Relaxed structures: P41212 Ti5Si4(100) on P6/mmm YSi2(10-10)

2 cells of Ti5Si4(100) on 10 of YSi2(10-10), with [001] along [1-21-9]; the film is strained by +3.8% and −4.0% in the plane and +0.5% along its normal. The learned potential PET-MAD placed the film on the substrate, for up to three pairs of terminations. DFT then relaxed up to 6 Å on each side of the interface, with the rest of the substrate held and the rest of the film rigid, and the same atoms of each slab alone.

The interface (144 Si, 80 Ti and 40 Y atoms), relaxed in r2SCAN+rVV10:
264
Lattice="-11.926 4.0667 0 -3.9753 -12.2001 0 0 0 40.32" pbc="T T F"
Si -13.914 -8.136 6.888
Si -9.938 -8.136 6.888
Si -5.963 -8.136 6.888
Si -13.914 -4.069 6.888
Si -9.938 -4.069 6.888
Si -5.963 -4.069 6.888
Si -1.988 -4.069 6.888
Si -9.938 -0.002 6.888
Si -5.963 -0.002 6.888
Si -1.988 -0.002 6.888
Y -7.95 -10.166 7.973
Y -3.975 -10.166 7.973
Y -11.925 -6.099 7.973
Y -7.95 -6.099 7.973
Y -3.975 -6.099 7.973
Y -11.925 -2.033 7.973
Y -7.95 -2.033 7.973
Y -3.975 -2.033 7.973
Y -11.925 2.034 7.973
Y -7.95 2.034 7.973
Si -13.912 -8.135 9.165
Si -9.937 -8.135 9.165
Si -5.961 -8.135 9.165
Si -13.912 -4.069 9.165
Si -9.937 -4.069 9.165
Si -5.961 -4.069 9.165
Si -1.986 -4.069 9.165
Si -9.937 -0.002 9.165
Si -5.961 -0.002 9.165
Si -1.986 -0.002 9.165
Si -5.962 -10.17 10.367
Si -13.913 -6.104 10.367
Si -9.937 -6.104 10.367
Si -5.962 -6.104 10.367
Si -13.913 -2.037 10.367
Si -9.937 -2.037 10.367
Si -5.962 -2.037 10.367
Si -1.987 -2.037 10.367
Si -9.937 2.03 10.367
Si -5.962 2.03 10.367
Y -11.927 -8.135 11.568
Y -7.952 -8.135 11.568
Y -3.976 -8.135 11.568
Y -11.927 -4.068 11.568
Y -7.952 -4.068 11.568
Y -3.976 -4.068 11.568
Y -11.927 -0.001 11.568
Y -7.952 -0.001 11.568
Y -3.976 -0.001 11.568
Y -0.001 -0.001 11.568
Si -5.963 -10.167 12.683
Si -13.914 -6.1 12.683
Si -9.938 -6.1 12.683
Si -5.963 -6.1 12.683
Si -1.988 -6.1 12.683
Si -9.938 -2.033 12.683
Si -5.963 -2.033 12.683
Si -1.988 -2.033 12.683
Si -9.938 2.033 12.683
Si -5.963 2.033 12.683
Si -13.914 -8.133 13.857
Si -9.938 -8.133 13.857
Si -5.963 -8.133 13.857
Si -13.914 -4.067 13.857
Si -9.938 -4.067 13.857
Si -5.963 -4.067 13.857
Si -1.988 -4.067 13.857
Si -9.938 0 13.857
Si -5.963 0 13.857
Si -1.988 0 13.857
Y -3.968 -6.063 14.94
Y -3.932 -2.01 14.943
Y -7.964 -10.158 14.964
Y -3.998 -10.157 14.959
Y -11.916 -6.091 14.962
Y -7.978 -6.073 14.975
Y -7.991 -2.058 14.976
Y -11.935 -2.045 14.992
Y -11.931 1.996 14.957
Y -7.927 1.977 14.964
Si -1.971 -4.102 16.146
Si -13.929 -8.159 16.155
Si -9.954 -8.11 16.224
Si -5.952 -8.087 16.164
Si -9.945 -4.09 16.226
Si -13.981 -4.026 16.158
Si -9.933 -0.233 16.218
Si -1.995 0.087 16.158
Si -5.954 -3.654 16.322
Si -6.026 -0.372 16.369
Si -5.946 -5.933 17.149
Si -9.881 1.911 17.108
Si -13.929 -6.12 17.223
Si -1.978 -2.027 17.235
Si -5.976 1.915 17.27
Si -5.991 -10.067 17.42
Si -2.028 -6.097 17.37
Si -10.002 -6.115 17.558
Si -9.922 -2.126 17.65
Y -12.045 -4.049 18.277
Y -3.919 0.006 18.34
Y -4.156 -12.066 18.376
Y -3.935 -8.131 18.425
Y -7.876 -8.042 18.406
Y -7.945 -4.176 18.439
Y -3.908 -4.047 18.357
Y -11.989 -0.078 18.39
Si -6.002 -2.007 18.512
Y -11.91 -8.271 18.551
Y -8.041 0.061 18.619
Si -10.389 2.288 19.268
Si -5.662 -6.133 19.404
Si -13.965 -6.235 19.536
Si -2.013 -2.105 19.616
Si -5.904 1.978 19.648
Si -2.139 -6.04 19.843
Si -9.589 -2.244 20.145
Si -9.382 -5.902 20.373
Si -4.357 -1.933 20.504
Si -6.089 -11.402 20.618
Si -11.252 -4.216 20.941
Ti -7.015 -2.31 20.935
Si -9.104 1.771 20.979
Ti -9.179 -8.343 21.139
Ti -13.879 -4.358 21.087
Ti -11.937 1.671 21.107
Si -6.752 -9.201 21.289
Ti -13.963 -8.023 21.308
Si -4.958 -4.084 21.26
Ti -11.954 -1.848 21.356
Ti -4.637 0.501 21.414
Ti -6.887 -5.756 21.458
Si -4.508 -7.505 21.809
Ti -2.348 -3.922 21.807
Ti -4.292 -10.021 21.959
Ti -11.379 -6.49 21.951
Ti -9.329 -0.468 21.965
Si -2.422 -1.402 22.087
Ti -9.17 -3.843 22.334
Si -2.374 -6.43 22.45
Si -0.304 -0.337 22.421
Ti -7.15 2.314 22.367
Si -6.765 -0.412 22.518
Si -8.844 -6.533 22.702
Si -13.761 -5.932 23.035
Si -6.552 -3.686 23.048
Si -11.758 0.144 23.034
Si -8.459 -9.728 23.107
Ti -4.541 -5.401 23.34
Ti -12.245 -3.912 23.326
Ti -2.516 0.811 23.285
Ti -10.224 2.156 23.311
Ti -4.591 -1.971 23.379
Si -12.573 -8.009 23.522
Ti -6.496 -8.013 23.555
Si -10.567 -1.916 23.551
Si -8.283 0.581 24.115
Si -10.345 -5.495 24.157
Ti -3.244 -8.142 24.361
Ti -15.037 -7.566 24.401
Ti -1.225 -2.056 24.372
Ti -13.058 -1.461 24.393
Ti -5.704 0.778 24.445
Ti -9.856 -8.063 24.522
Ti -7.712 -5.303 24.484
Ti -7.826 -1.948 24.499
Si -5.061 -9.941 24.688
Si -3.097 -3.847 24.669
Si -3.448 -0.322 25.327
Si -5.443 -6.413 25.389
Ti -8.447 2.68 25.427
Ti -12.548 -6.063 25.457
Ti -10.448 -3.409 25.451
Ti -10.528 0.048 25.453
Ti -7.562 -9.945 25.587
Ti -5.58 -3.845 25.564
Si -7.582 -7.401 25.821
Si -13.079 -3.451 25.819
Si -5.581 -1.306 25.786
Si -11.071 2.642 25.813
Si -3.344 -10.159 26.394
Si -10.064 -9.964 26.439
Si -1.356 -4.059 26.394
Si -8.076 -3.864 26.439
Ti -9.566 -5.893 26.637
Ti -7.578 0.207 26.637
Ti -5.394 -8.492 26.75
Ti -3.407 -2.392 26.75
Si -11.192 -7.879 26.83
Ti -3.343 -5.795 26.756
Si -9.205 -1.779 26.83
Ti -1.355 0.305 26.756
Si -11.55 -4.35 27.475
Si -9.562 1.75 27.475
Ti -8.724 -8.349 27.761
Ti -13.958 -7.889 27.8
Ti -6.649 -5.73 27.751
Ti -14.118 -4.503 27.819
Ti -6.736 -2.249 27.761
Ti -11.97 -1.789 27.8
Ti -4.662 0.37 27.751
Ti -12.13 1.597 27.819
Si -6.767 -10.034 28.087
Si -4.78 -3.934 28.087
Si -4.432 -7.414 28.686
Si -2.445 -1.314 28.686
Ti -11.348 -6.428 28.794
Ti -9.308 -3.756 28.807
Ti -9.36 -0.328 28.794
Ti -7.32 2.344 28.807
Ti -4.293 -10.009 28.883
Ti -2.306 -3.909 28.883
Si -2.272 -6.435 29.109
Si -0.284 -0.335 29.109
Si -8.726 -6.343 29.173
Si -6.738 -0.243 29.173
Si -13.746 -5.988 29.731
Si -11.758 0.112 29.731
Si -8.522 -9.87 29.76
Si -6.534 -3.77 29.76
Ti -12.248 -3.936 29.965
Ti -10.261 2.164 29.965
Ti -6.549 -8.102 30.064
Ti -4.482 -5.399 30.108
Ti -4.561 -2.002 30.064
Ti -2.495 0.701 30.108
Si -12.587 -8.067 30.207
Si -10.6 -1.967 30.207
Si -10.245 -5.417 30.836
Si -8.257 0.683 30.836
Ti -3.253 -8.112 30.932
Ti -1.266 -2.012 30.932
Ti -9.807 -8.004 31.039
Ti -7.819 -1.904 31.039
Ti -15.063 -7.583 31.163
Ti -13.076 -1.483 31.163
Ti -7.688 -5.346 31.254
Ti -5.7 0.754 31.254
Si -5.072 -9.886 31.352
Si -3.085 -3.787 31.352
Ti -12.462 -6.091 31.97
Ti -10.475 0.009 31.97
Si -5.407 -6.585 32.082
Si -3.42 -0.486 32.082
Ti -10.543 -3.375 32.233
Ti -8.555 2.725 32.233
Ti -7.513 -10.061 32.307
Ti -5.526 -3.961 32.307
Si -7.624 -7.575 32.538
Si -13.164 -3.64 32.523
Si -5.636 -1.475 32.538
Si -11.177 2.46 32.523
Si -3.219 -9.843 32.999
Ti -3.191 -5.692 33.026
Si -1.231 -3.743 32.999
Ti -1.204 0.408 33.026
Si -10.081 -9.745 33.119
Si -8.093 -3.645 33.119
Ti -9.481 -5.907 33.247
Ti -7.493 0.194 33.247
Ti -5.424 -8.66 33.453
Si -11.198 -7.715 33.462
Ti -3.436 -2.56 33.453
Si -9.21 -1.615 33.462

The strained slab of P41212 Ti5Si4(100) alone (64 Si and 80 Ti atoms), relaxed in r2SCAN+rVV10:
144
Lattice="-11.926 4.0667 0 -3.9753 -12.2001 0 0 0 25.92" pbc="T T F"
Si -11.4 -4.123 6.579
Si -9.413 1.976 6.579
Ti -9.149 -8.476 6.909
Ti -13.916 -4.535 6.902
Ti -7.16 -2.375 6.909
Ti -11.928 1.565 6.902
Si -6.957 -9.733 7.195
Ti -13.983 -7.842 7.232
Si -4.969 -3.634 7.195
Ti -11.995 -1.742 7.232
Ti -6.699 -5.609 7.342
Ti -4.713 0.494 7.341
Si -4.46 -7.526 7.703
Si -2.473 -1.426 7.704
Ti -11.401 -6.345 7.802
Ti -9.413 -0.245 7.802
Ti -4.318 -10.008 8.02
Ti -2.33 -3.908 8.02
Si -2.36 -6.48 8.191
Ti -9.279 -3.848 8.163
Si -0.372 -0.38 8.191
Ti -7.292 2.252 8.163
Si -8.812 -6.531 8.342
Si -6.824 -0.431 8.342
Si -13.773 -5.907 8.917
Si -11.786 0.192 8.917
Si -8.575 -9.738 8.958
Si -6.588 -3.639 8.957
Ti -4.575 -5.357 9.107
Ti -12.256 -3.901 9.142
Ti -2.588 0.743 9.106
Ti -10.268 2.199 9.142
Ti -6.568 -8.038 9.277
Ti -4.58 -1.938 9.277
Si -12.555 -7.985 9.35
Si -10.567 -1.885 9.35
Si -10.331 -5.496 9.961
Si -8.343 0.604 9.962
Ti -3.273 -8.143 10.21
Ti -15.084 -7.566 10.212
Ti -1.285 -2.044 10.209
Ti -13.096 -1.466 10.212
Ti -9.869 -8.024 10.339
Ti -7.746 -5.337 10.282
Ti -7.881 -1.924 10.34
Ti -5.759 0.763 10.282
Si -5.128 -9.954 10.543
Si -3.14 -3.854 10.543
Si -5.458 -6.427 11.173
Si -3.471 -0.327 11.173
Ti -12.544 -6.038 11.304
Ti -10.464 -3.4 11.264
Ti -10.556 0.062 11.304
Ti -8.477 2.699 11.264
Ti -7.606 -9.951 11.423
Ti -5.618 -3.851 11.423
Si -7.601 -7.41 11.627
Si -13.092 -3.447 11.644
Si -5.613 -1.31 11.627
Si -11.104 2.653 11.644
Si -3.369 -10.159 12.225
Si -1.382 -4.059 12.225
Si -10.09 -9.963 12.269
Si -8.102 -3.864 12.269
Ti -9.592 -5.892 12.468
Ti -7.604 0.208 12.468
Ti -5.42 -8.492 12.581
Ti -3.369 -5.795 12.586
Ti -3.433 -2.392 12.581
Ti -1.381 0.305 12.586
Si -11.218 -7.878 12.661
Si -9.231 -1.778 12.661
Si -11.576 -4.35 13.305
Si -9.588 1.75 13.305
Ti -8.75 -8.348 13.591
Ti -13.984 -7.889 13.631
Ti -6.675 -5.729 13.582
Ti -14.144 -4.502 13.649
Ti -6.762 -2.248 13.591
Ti -11.996 -1.789 13.631
Ti -4.688 0.371 13.582
Ti -12.156 1.598 13.649
Si -6.793 -10.034 13.918
Si -4.806 -3.934 13.918
Si -4.458 -7.413 14.516
Si -2.471 -1.313 14.516
Ti -11.374 -6.428 14.624
Ti -9.334 -3.755 14.637
Ti -9.386 -0.328 14.624
Ti -7.346 2.345 14.637
Ti -4.319 -10.009 14.713
Ti -2.332 -3.909 14.713
Si -2.298 -6.435 14.94
Si -0.31 -0.335 14.94
Si -8.752 -6.342 15.003
Si -6.764 -0.242 15.003
Si -8.548 -9.87 15.59
Si -13.772 -5.988 15.562
Si -6.56 -3.77 15.59
Si -11.784 0.112 15.562
Ti -12.274 -3.936 15.796
Ti -10.287 2.164 15.796
Ti -6.575 -8.102 15.894
Ti -4.508 -5.399 15.939
Ti -4.588 -2.002 15.894
Ti -2.521 0.701 15.939
Si -12.613 -8.066 16.037
Si -10.626 -1.966 16.037
Si -10.271 -5.417 16.667
Si -8.283 0.683 16.667
Ti -3.279 -8.111 16.762
Ti -1.292 -2.011 16.762
Ti -9.833 -8.003 16.869
Ti -7.845 -1.903 16.869
Ti -15.089 -7.583 16.993
Ti -13.102 -1.483 16.993
Ti -7.714 -5.345 17.084
Ti -5.726 0.755 17.084
Si -5.098 -9.886 17.182
Si -3.111 -3.786 17.182
Ti -12.488 -6.091 17.801
Ti -10.501 0.009 17.801
Si -5.433 -6.585 17.913
Si -3.446 -0.485 17.913
Ti -7.539 -10.061 18.138
Ti -5.552 -3.961 18.138
Ti -10.569 -3.375 18.063
Ti -8.581 2.725 18.063
Si -7.65 -7.575 18.368
Si -13.19 -3.64 18.353
Si -5.662 -1.475 18.368
Si -11.203 2.46 18.353
Si -3.245 -9.843 18.83
Si -1.257 -3.743 18.83
Si -10.107 -9.744 18.95
Ti -3.217 -5.691 18.857
Si -8.119 -3.644 18.95
Ti -1.23 0.409 18.857
Ti -9.507 -5.906 19.078
Ti -7.519 0.194 19.078
Ti -5.45 -8.659 19.284
Si -11.224 -7.715 19.293
Ti -3.462 -2.559 19.284
Si -9.236 -1.615 19.293

The interface (144 Si, 80 Ti and 40 Y atoms), relaxed in r2SCAN+rVV10:
264
Lattice="-11.926 4.0667 0 -3.9753 -12.2001 0 0 0 40.32" pbc="T T F"
Si -13.914 -8.136 6.778
Si -9.938 -8.136 6.778
Si -5.963 -8.136 6.778
Si -13.914 -4.069 6.778
Si -9.938 -4.069 6.778
Si -5.963 -4.069 6.778
Si -1.988 -4.069 6.778
Si -9.938 -0.002 6.778
Si -5.963 -0.002 6.778
Si -1.988 -0.002 6.778
Y -7.95 -10.166 7.863
Y -3.975 -10.166 7.863
Y -11.925 -6.099 7.863
Y -7.95 -6.099 7.863
Y -3.975 -6.099 7.863
Y -11.925 -2.033 7.863
Y -7.95 -2.033 7.863
Y -3.975 -2.033 7.863
Y -11.925 2.034 7.863
Y -7.95 2.034 7.863
Si -13.912 -8.135 9.055
Si -9.937 -8.135 9.055
Si -5.961 -8.135 9.055
Si -13.912 -4.069 9.055
Si -9.937 -4.069 9.055
Si -5.961 -4.069 9.055
Si -1.986 -4.069 9.055
Si -9.937 -0.002 9.055
Si -5.961 -0.002 9.055
Si -1.986 -0.002 9.055
Si -5.962 -10.17 10.256
Si -13.913 -6.104 10.256
Si -9.937 -6.104 10.256
Si -5.962 -6.104 10.256
Si -13.913 -2.037 10.256
Si -9.937 -2.037 10.256
Si -5.962 -2.037 10.256
Si -1.987 -2.037 10.256
Si -9.937 2.03 10.256
Si -5.962 2.03 10.256
Y -11.927 -8.135 11.458
Y -7.952 -8.135 11.458
Y -3.976 -8.135 11.458
Y -11.927 -4.068 11.458
Y -7.952 -4.068 11.458
Y -3.976 -4.068 11.458
Y -11.927 -0.001 11.458
Y -7.952 -0.001 11.458
Y -3.976 -0.001 11.458
Y -0.001 -0.001 11.458
Si -5.963 -10.167 12.573
Si -13.914 -6.1 12.573
Si -9.938 -6.1 12.573
Si -5.963 -6.1 12.573
Si -1.988 -6.1 12.573
Si -9.938 -2.033 12.573
Si -5.963 -2.033 12.573
Si -1.988 -2.033 12.573
Si -9.938 2.033 12.573
Si -5.963 2.033 12.573
Si -13.914 -8.133 13.746
Si -9.938 -8.133 13.746
Si -5.963 -8.133 13.746
Si -13.914 -4.067 13.746
Si -9.938 -4.067 13.746
Si -5.963 -4.067 13.746
Si -1.988 -4.067 13.746
Si -9.938 0 13.746
Si -5.963 0 13.746
Si -1.988 0 13.746
Y -11.937 -2.014 14.844
Y -7.942 -2.02 14.837
Y -7.952 -10.211 14.867
Y -3.992 -10.149 14.884
Y -11.933 -6.099 14.867
Y -7.947 -6.13 14.852
Y -4.003 -6.116 14.88
Y -4 -2.048 14.871
Y -11.917 2.044 14.879
Y -7.927 2.067 14.905
Si -9.844 -8.271 16.101
Si -13.927 -8.054 16.057
Si -6.107 -8.147 16.113
Si -6.033 -4.159 16.072
Si -9.967 -4.121 16.055
Si -13.92 -3.994 16.057
Si -1.956 -4.038 16.095
Si -1.992 -0.129 16.092
Si -5.976 0.039 16.108
Si -9.902 0.057 16.054
Si -9.789 -6.194 17.148
Si -9.918 -2.03 17.091
Si -6.043 -10.232 17.237
Si -9.938 2.098 17.214
Si -13.905 -6.028 17.263
Si -6.011 -2.062 17.313
Si -13.902 -2.043 17.373
Si -6.113 -6.26 17.536
Si -2.015 -2.096 17.534
Si -9.878 -10.153 17.557
Y -4.048 -4.26 18.077
Y -4.044 -8.205 18.209
Y -11.959 -8.027 18.225
Y -15.864 -8.135 18.322
Y -7.962 -4.07 18.286
Y -11.927 -4.005 18.334
Y -4.054 -0.149 18.326
Y -11.889 0.03 18.294
Y -7.931 0.077 18.34
Y -7.87 -8.352 19.029
Si -10.016 -5.953 19.426
Si -9.819 -2.042 19.38
Si -6.107 -10.689 19.53
Si -9.771 2.115 19.564
Si -14.043 -5.757 19.688
Si -1.195 -2.102 20.123
Si -5.407 -3.177 20.253
Si -12.911 -1.684 20.42
Si -5.787 0.992 20.513
Si -5.421 -7.27 20.684
Si -7.459 -5.599 20.775
Ti -9.963 -0.112 20.922
Ti -11.903 -6.31 20.959
Ti -2.944 -3.759 21.029
Si -3.221 -1.245 20.963
Ti -4.618 -9.645 21.111
Si -3.224 -6.486 21.134
Ti -9.861 -3.824 21.177
Si -1.05 -0.027 21.311
Ti -7.914 2.441 21.255
Si -7.504 -0.428 21.375
Si -9.412 -6.751 21.57
Si -9.254 -9.281 21.823
Si -7.273 -3.311 21.763
Ti -3.43 1.098 21.826
Si -12.345 0.353 21.867
Ti -12.873 -3.755 21.959
Ti -10.918 2.394 21.979
Si -14.26 -5.764 22.105
Ti -5.218 -5.127 22.107
Si -11.18 -1.777 22.334
Si -13.161 -7.854 22.408
Ti -7.161 -7.853 22.438
Ti -5.242 -1.729 22.397
Si -10.945 -5.325 23.021
Si -8.946 0.784 23.002
Ti -1.865 -5.38 23.095
Ti -1.895 -1.889 23.229
Ti -6.375 1.025 23.244
Ti -3.969 -7.915 23.323
Ti -15.635 -7.394 23.278
Ti -8.35 -5.109 23.258
Ti -8.5 -1.752 23.431
Si -5.775 -9.828 23.487
Ti -10.574 -7.855 23.51
Si -3.787 -3.679 23.541
Si -4.08 -0.073 24.102
Si -6.087 -6.184 24.208
Ti -11.099 -3.225 24.272
Ti -11.19 0.194 24.288
Ti -9.122 2.867 24.302
Ti -8.247 -9.732 24.385
Ti -13.123 -5.899 24.414
Ti -6.263 -3.621 24.404
Si -13.703 -3.257 24.622
Si -11.725 2.811 24.642
Si -8.236 -7.178 24.673
Si -6.231 -1.063 24.662
Si -4.04 -9.974 25.248
Si -2.005 -3.882 25.178
Si -10.716 -9.803 25.302
Si -8.734 -3.683 25.286
Ti -6.049 -8.308 25.546
Ti -10.249 -5.709 25.504
Ti -4.041 -2.173 25.533
Ti -8.258 0.389 25.488
Ti -3.986 -5.603 25.586
Ti -2.013 0.49 25.595
Si -9.894 -1.605 25.702
Si -11.878 -7.739 25.758
Si -12.214 -4.15 26.309
Si -10.226 1.95 26.309
Ti -9.388 -8.149 26.595
Ti -14.622 -7.689 26.635
Ti -7.314 -5.53 26.585
Ti -7.4 -2.049 26.595
Ti -12.634 -1.589 26.635
Ti -5.326 0.57 26.585
Ti -2.856 -8.369 26.653
Ti -0.869 -2.269 26.653
Si -7.432 -9.834 26.921
Si -5.444 -3.734 26.921
Si -5.091 -7.242 27.57
Ti -12.023 -6.223 27.627
Si -3.103 -1.142 27.57
Ti -10.035 -0.123 27.627
Ti -9.982 -3.563 27.652
Ti -7.995 2.537 27.652
Ti -4.958 -9.823 27.762
Ti -2.97 -3.723 27.762
Si -2.943 -6.254 27.96
Si -9.415 -6.161 28.004
Si -0.956 -0.154 27.96
Si -7.427 -0.061 28.004
Si -9.203 -9.641 28.574
Si -14.394 -5.768 28.592
Si -7.215 -3.541 28.574
Si -12.406 0.332 28.592
Ti -12.902 -3.737 28.799
Ti -10.915 2.363 28.799
Ti -7.217 -7.904 28.909
Ti -5.138 -5.183 28.933
Ti -5.23 -1.805 28.909
Ti -3.151 0.917 28.933
Si -13.255 -7.859 29.032
Si -11.267 -1.759 29.032
Si -10.929 -5.249 29.687
Si -8.942 0.851 29.687
Ti -3.798 -11.409 29.948
Ti -3.914 -7.949 29.858
Ti -1.811 -5.309 29.948
Ti -1.926 -1.849 29.858
Ti -10.514 -7.834 29.985
Ti -8.361 -5.131 30.013
Ti -8.526 -1.734 29.985
Ti -6.373 0.969 30.013
Si -5.763 -9.707 30.267
Si -3.775 -3.607 30.267
Si -6.104 -6.313 30.859
Ti -13.169 -5.912 30.943
Si -4.116 -0.213 30.859
Ti -11.181 0.188 30.943
Ti -8.245 -9.783 31.065
Ti -6.258 -3.683 31.065
Ti -11.177 -3.182 31.062
Ti -9.189 2.918 31.062
Si -8.289 -7.259 31.297
Si -13.797 -3.316 31.253
Si -6.301 -1.159 31.297
Si -11.81 2.784 31.253
Si -3.927 -9.814 31.904
Si -1.939 -3.714 31.904
Si -10.748 -9.729 32.01
Si -8.76 -3.629 32.01
Ti -3.935 -5.55 32.057
Ti -1.947 0.55 32.057
Ti -10.241 -5.717 32.2
Ti -8.254 0.383 32.2
Ti -6.088 -8.329 32.38
Ti -4.101 -2.229 32.38
Si -11.818 -7.636 32.509
Si -9.831 -1.535 32.509
Ti -14.741 -7.796 32.888
Ti -12.753 -1.696 32.888
Ti -7.335 -5.543 32.976
Si -12.483 -4.309 33.006
Ti -5.347 0.557 32.976
Si -10.496 1.791 33.006
Ti -9.187 -8.241 33.326
Ti -3.058 -8.013 33.32
Ti -7.199 -2.141 33.326
Ti -1.07 -1.913 33.32
Si -7.423 -10.095 33.594
Si -5.436 -3.995 33.594

The strained slab of P41212 Ti5Si4(100) alone (64 Si and 80 Ti atoms), relaxed in r2SCAN+rVV10:
144
Lattice="-11.926 4.0667 0 -3.9753 -12.2001 0 0 0 25.92" pbc="T T F"
Si -5.262 -7.353 6.639
Ti -11.976 -6.094 6.598
Si -3.274 -1.253 6.639
Ti -9.988 0.006 6.598
Ti -4.85 -9.81 6.842
Ti -2.862 -3.71 6.842
Si -3.189 -6.387 6.96
Si -1.201 -0.287 6.96
Si -9.527 -6.456 7.078
Ti -9.92 -3.668 7.118
Si -7.539 -0.356 7.078
Ti -7.933 2.432 7.118
Si -9.196 -9.423 7.59
Si -14.351 -5.653 7.564
Si -7.209 -3.323 7.59
Si -12.363 0.447 7.564
Ti -5.314 -5.09 7.794
Ti -12.848 -3.696 7.788
Ti -3.327 1.01 7.794
Ti -10.861 2.404 7.788
Si -13.176 -7.739 8.013
Si -11.188 -1.639 8.013
Ti -7.219 -7.879 8.126
Ti -5.231 -1.779 8.126
Si -10.989 -5.325 8.728
Si -9.001 0.775 8.728
Ti -3.827 -11.426 8.834
Ti -1.839 -5.326 8.834
Ti -3.929 -7.975 9.031
Ti -8.421 -5.086 8.965
Ti -1.941 -1.875 9.031
Ti -6.434 1.014 8.965
Si -5.793 -9.781 9.238
Ti -10.549 -7.831 9.159
Si -3.806 -3.681 9.238
Ti -8.561 -1.731 9.159
Si -6.122 -6.207 9.871
Si -4.134 -0.107 9.871
Ti -13.203 -5.86 10.043
Ti -11.123 -3.189 9.95
Ti -11.215 0.24 10.043
Ti -9.135 2.911 9.95
Ti -8.277 -9.727 10.136
Ti -6.289 -3.627 10.136
Si -13.726 -3.217 10.346
Si -11.738 2.882 10.346
Si -8.265 -7.171 10.377
Si -6.277 -1.071 10.377
Si -4.042 -9.974 10.924
Si -2.054 -3.874 10.924
Si -10.758 -9.776 11.008
Si -8.77 -3.676 11.008
Ti -10.279 -5.698 11.208
Ti -8.292 0.403 11.208
Ti -6.072 -8.291 11.264
Ti -4.035 -5.59 11.294
Ti -4.085 -2.191 11.264
Ti -2.047 0.51 11.294
Si -11.917 -7.696 11.423
Si -9.929 -1.596 11.423
Si -12.242 -4.138 12.016
Si -10.254 1.962 12.016
Ti -9.416 -8.137 12.302
Ti -14.65 -7.677 12.342
Ti -7.342 -5.518 12.293
Ti -7.428 -2.037 12.302
Ti -12.663 -1.577 12.342
Ti -5.354 0.582 12.293
Ti -2.884 -8.357 12.361
Ti -0.897 -2.257 12.361
Si -7.46 -9.822 12.629
Si -5.472 -3.722 12.629
Si -5.119 -7.23 13.277
Ti -12.051 -6.211 13.334
Si -3.131 -1.13 13.277
Ti -10.063 -0.111 13.334
Ti -10.011 -3.551 13.359
Ti -8.023 2.549 13.359
Ti -4.986 -9.811 13.469
Ti -2.998 -3.711 13.469
Si -2.972 -6.242 13.667
Si -9.443 -6.149 13.712
Si -0.984 -0.142 13.667
Si -7.455 -0.049 13.712
Si -9.231 -9.629 14.281
Si -14.422 -5.757 14.299
Si -7.243 -3.529 14.281
Si -12.434 0.343 14.299
Ti -12.93 -3.725 14.506
Ti -10.943 2.375 14.506
Ti -7.245 -7.893 14.616
Ti -5.166 -5.171 14.641
Ti -5.258 -1.793 14.616
Ti -3.179 0.929 14.641
Si -13.283 -7.847 14.739
Si -11.295 -1.747 14.739
Si -10.957 -5.237 15.394
Si -8.97 0.863 15.394
Ti -3.942 -7.937 15.565
Ti -1.955 -1.837 15.565
Ti -3.827 -11.397 15.656
Ti -10.542 -7.822 15.692
Ti -1.839 -5.297 15.656
Ti -8.389 -5.119 15.721
Ti -8.554 -1.722 15.692
Ti -6.401 0.981 15.721
Si -5.791 -9.696 15.974
Si -3.803 -3.596 15.974
Si -6.132 -6.301 16.567
Ti -13.197 -5.9 16.65
Si -4.144 -0.201 16.567
Ti -11.209 0.2 16.65
Ti -8.273 -9.771 16.772
Ti -6.286 -3.671 16.772
Ti -11.205 -3.17 16.769
Ti -9.217 2.93 16.769
Si -8.317 -7.247 17.004
Si -13.825 -3.304 16.96
Si -6.329 -1.147 17.004
Si -11.838 2.796 16.96
Si -3.955 -9.802 17.612
Si -1.967 -3.702 17.612
Si -10.776 -9.717 17.717
Si -8.788 -3.618 17.717
Ti -3.963 -5.538 17.764
Ti -1.976 0.562 17.764
Ti -10.27 -5.705 17.907
Ti -8.282 0.395 17.907
Ti -6.117 -8.318 18.087
Ti -4.129 -2.217 18.087
Si -11.846 -7.624 18.216
Si -9.859 -1.524 18.216
Ti -14.769 -7.784 18.595
Ti -12.781 -1.684 18.595
Ti -7.363 -5.531 18.684
Si -12.512 -4.297 18.713
Ti -5.375 0.569 18.684
Si -10.524 1.803 18.713
Ti -9.215 -8.229 19.033
Ti -3.086 -8.001 19.027
Ti -7.228 -2.129 19.033
Ti -1.098 -1.901 19.027
Si -7.452 -10.083 19.302
Si -5.464 -3.983 19.302
